Relaxed surfaces of Nb2PtC (P63/mmc)

Miller indices refer to the conventional cell with roughly a = 3.1 Å, c = 13.1 Å. A slab's termination, or an adsorbate's site, needn't be the most stable one. Unless it was free, the lattice is the bulk crystal's, which may come from another functional.

A (0001) slab with Pt beyond the crystal's formula (2 C, 4 Nb and 3 Pt atoms), relaxed in r2SCAN:
9
Lattice="3.1112 0 0 -1.5556 2.6944 0 0 0 28.448" pbc="T T F"
Pt 1.556 0.898 7.529
Nb 0 1.796 9.568
C 0 0 10.809
Nb 1.556 0.898 12.024
Pt 0 1.796 14.224
Nb 1.556 0.898 16.424
C 0 0 17.639
Nb 0 1.796 18.88
Pt 1.556 0.898 20.919

A (0001) slab (4 C, 8 Nb and 4 Pt atoms), relaxed in r2SCAN:
16
Lattice="3.1112 0 0 0 5.3887 0 0 0 28.448" pbc="T T F"
Pt 1.556 4.572 7.64
Nb 1.556 0.888 9.591
Nb 0 3.556 9.567
C 1.556 2.679 10.833
C 0 5.385 10.791
Nb 0 1.796 12.044
Nb 1.556 4.48 12.019
Pt 1.556 0.895 14.243
Pt 0 3.589 14.205
Nb 0 1.786 16.429
Nb 1.556 4.49 16.405
C 0 5.374 17.615
C 1.556 2.691 17.657
Nb 1.556 0.862 18.881
Nb 0 3.583 18.857
Pt 0 1.878 20.808
